Relaxed point defects in Pt3GaSi5 (Imm2)

Each is one defect in a periodic cell, named by the atoms that it adds and removes. Nearby atoms may have rearranged, and its site needn't be the most stable one. Unless it was free, the lattice is the bulk crystal's, which may come from another functional.

P in place of one Pt atom (Ga8PPt23Si40), relaxed in r2SCAN:
72
Lattice="8.1804 0 -5.7651 -16.3608 0 0 0 12.2947 0" pbc="T T T"
Pt -4.096 0.004 -5.76
Pt 4.103 0.004 -5.76
Pt 0.003 4.062 -5.659
Pt -8.177 8.282 -5.745
Pt -4.082 8.261 -5.705
Pt 0.003 8.296 -5.711
Pt 4.089 8.261 -5.705
Pt -4.136 4.079 -5.648
Pt 4.143 4.079 -5.648
P -8.177 3.484 -5.22
Si 0.004 2.031 -4.252
Si -2.057 4.146 -4.26
Si 2.063 4.146 -4.26
Si -4.096 6.2 -4.333
Si 0.003 6.214 -4.336
Si 4.103 6.2 -4.332
Si -8.177 6.275 -4.34
Si -10.215 8.201 -4.308
Si -6.139 8.201 -4.308
Si -2.03 8.301 -4.305
Si 2.037 8.301 -4.305
Si -8.177 10.241 -4.264
Si -4.088 10.282 -4.271
Si 0.004 10.31 -4.272
Si 4.095 10.282 -4.271
Ga -2.036 0.091 -4.241
Ga 2.043 0.09 -4.241
Si -4.068 2.026 -4.212
Si 4.076 2.026 -4.212
Si -10.229 4.007 -4.198
Si -6.125 4.007 -4.197
Ga -10.245 12.26 -4.231
Ga -6.109 12.259 -4.231
Si -8.177 1.652 -3.962
Pt -10.19 6.105 -2.965
Pt -6.164 6.105 -2.965
Pt -2.044 6.266 -2.989
Pt 2.05 6.266 -2.989
Pt -10.226 10.153 -2.798
Pt -6.128 10.153 -2.798
Pt -2.054 10.268 -2.811
Pt 2.061 10.268 -2.811
Pt -10.274 2.039 -2.674
Pt -6.08 2.039 -2.674
Pt -2.003 2.188 -2.721
Pt 2.01 2.188 -2.721
Si -14.258 4.303 -1.479
Si -2.096 4.303 -1.479
Si -14.317 0.032 -1.399
Si -2.037 0.032 -1.399
Si -10.236 4.136 -1.36
Si -6.118 4.136 -1.36
Ga -12.256 6.169 -1.442
Ga -8.177 6.159 -1.38
Ga -4.098 6.169 -1.442
Si -10.221 8.126 -1.411
Si -6.133 8.126 -1.411
Si -14.322 8.212 -1.426
Si -2.032 8.212 -1.426
Si 0.004 10.244 -1.439
Si -12.274 10.258 -1.385
Si -8.177 10.266 -1.399
Si -4.08 10.258 -1.385
Si -10.245 12.229 -1.376
Si -6.108 12.229 -1.376
Si 0.004 2.043 -1.303
Si -12.31 2.073 -1.317
Si -8.177 2.066 -1.315
Si -4.043 2.073 -1.317
Ga 0.003 5.784 -1.16
Pt -8.177 0.004 -0.023
Pt 0.004 12.218 -0.009

P in place of one Ga atom (Ga7PPt24Si40), relaxed in r2SCAN:
72
Lattice="8.1804 0 -5.7651 -16.3608 0 0 0 12.2947 0" pbc="T T T"
Pt -8.177 4.039 -5.666
Pt 0.004 4.088 -5.68
Pt 0.004 8.212 -5.68
Pt -8.177 8.259 -5.666
Pt -4.117 4.051 -5.633
Pt 4.124 4.051 -5.633
Pt -4.117 8.247 -5.633
Pt 4.124 8.247 -5.633
Ga -10.221 0.002 -4.258
Ga -6.134 0.002 -4.258
Ga -2.048 0.002 -4.266
Ga 2.054 0.002 -4.266
Si -8.177 2.002 -4.253
Si -4.092 2 -4.251
Si 0.003 2.036 -4.279
Si 4.098 2 -4.251
Si -2.053 4.097 -4.258
Si 2.06 4.097 -4.257
Si -8.176 6.149 -4.342
Si -4.14 6.149 -4.259
Si 4.149 6.149 -4.258
Si -2.053 8.201 -4.257
Si 2.06 8.201 -4.257
Si -8.177 10.296 -4.253
Si -4.092 10.299 -4.251
Si 0.003 10.264 -4.279
Si 4.098 10.299 -4.251
Si -10.202 4.085 -4.235
Si -6.151 4.085 -4.235
Si 0.004 6.15 -4.234
Si -10.202 8.213 -4.235
Si -6.151 8.214 -4.235
Pt -10.176 6.149 -2.861
Pt -6.176 6.149 -2.861
Pt -2.071 6.149 -2.903
Pt 2.079 6.149 -2.903
Pt -10.223 2.101 -2.768
Pt -6.131 2.101 -2.768
Pt -2.035 2.115 -2.796
Pt 2.042 2.115 -2.796
Pt -10.223 10.198 -2.768
Pt -6.132 10.198 -2.767
Pt -2.036 10.184 -2.796
Pt 2.041 10.184 -2.796
Si -14.321 0.002 -1.434
Si -10.224 0.002 -1.411
Si -6.131 0.002 -1.411
Si -2.034 0.002 -1.434
Si -12.282 2.069 -1.368
Si -8.177 2.067 -1.369
Si -4.072 2.069 -1.368
Si 0.003 2.062 -1.38
Si -14.314 4.139 -1.368
Si -2.039 4.139 -1.368
Ga -12.257 6.149 -1.354
P -8.176 6.15 -1.373
Ga -4.096 6.149 -1.354
Ga 0.004 6.149 -1.387
Si -14.315 8.159 -1.368
Si -2.039 8.159 -1.368
Si -12.282 10.229 -1.368
Si -8.177 10.233 -1.369
Si -4.072 10.229 -1.368
Si 0.003 10.236 -1.38
Si -10.267 4.11 -1.348
Si -6.085 4.11 -1.348
Si -10.268 8.188 -1.347
Si -6.085 8.188 -1.348
Pt -12.278 0.002 -0.037
Pt -8.178 0.003 -0.025
Pt -4.077 0.002 -0.037
Pt 0.003 0.001 -0.028

P in place of one Si atom (Ga8PPt24Si39), relaxed in r2SCAN:
72
Lattice="8.1804 0 -5.7651 -16.3608 0 0 0 12.2947 0" pbc="T T T"
Pt -8.178 4.045 -5.662
Pt -4.074 4.043 -5.667
Pt 4.08 4.043 -5.667
Pt -8.178 8.244 -5.657
Pt 0.003 4.053 -5.645
Pt -4.086 8.255 -5.649
Pt 0.003 8.251 -5.65
Pt 4.092 8.256 -5.65
P -8.177 1.985 -4.257
Si -4.091 2.01 -4.257
Si 4.099 2.01 -4.257
Si -10.248 4.109 -4.251
Si -6.106 4.109 -4.251
Si -8.178 6.143 -4.292
Si -4.086 6.149 -4.294
Si 4.091 6.15 -4.294
Si 0.003 6.153 -4.287
Si -8.176 10.284 -4.251
Ga -10.237 12.281 -4.26
Ga -6.115 12.281 -4.26
Ga -2.046 12.29 -4.254
Ga 2.055 12.29 -4.254
Si 0.004 2.007 -4.245
Si -2.043 4.089 -4.248
Si 2.049 4.089 -4.248
Si -10.22 8.217 -4.248
Si -6.135 8.217 -4.248
Si -2.042 8.209 -4.241
Si 2.048 8.209 -4.241
Si -4.083 10.293 -4.248
Si 0.004 10.287 -4.242
Si 4.092 10.293 -4.248
Pt -2.042 6.144 -2.899
Pt 2.047 6.144 -2.899
Pt -10.222 6.159 -2.904
Pt -6.134 6.159 -2.904
Pt -10.234 2.107 -2.767
Pt -6.119 2.107 -2.767
Pt -2.061 2.105 -2.778
Pt 2.069 2.105 -2.779
Pt -10.218 10.196 -2.768
Pt -6.135 10.196 -2.768
Pt -2.041 10.192 -2.766
Pt 2.049 10.192 -2.766
Si -14.306 0.002 -1.419
Si -10.215 0.004 -1.414
Si -6.137 0.004 -1.414
Si -2.046 0.002 -1.419
Si -12.251 2.071 -1.378
Si -4.101 2.071 -1.378
Si 0.004 2.059 -1.404
Si -14.309 4.138 -1.365
Si -2.046 4.138 -1.365
Si -10.213 4.151 -1.37
Si -6.142 4.15 -1.37
Ga 0.003 6.137 -1.364
Ga -12.267 6.156 -1.369
Ga -8.178 6.155 -1.366
Ga -4.089 6.156 -1.369
Si -14.311 8.152 -1.363
Si -10.221 8.159 -1.359
Si -6.134 8.158 -1.36
Si -2.044 8.152 -1.363
Si -12.265 10.235 -1.363
Si -8.177 10.229 -1.359
Si -4.088 10.235 -1.363
Si 0.004 10.227 -1.364
Si -8.176 2.066 -1.334
Pt -12.262 0.016 -0.036
Pt -4.09 0.016 -0.036
Pt -8.176 12.286 -0.014
Pt 0.005 12.271 -0.042
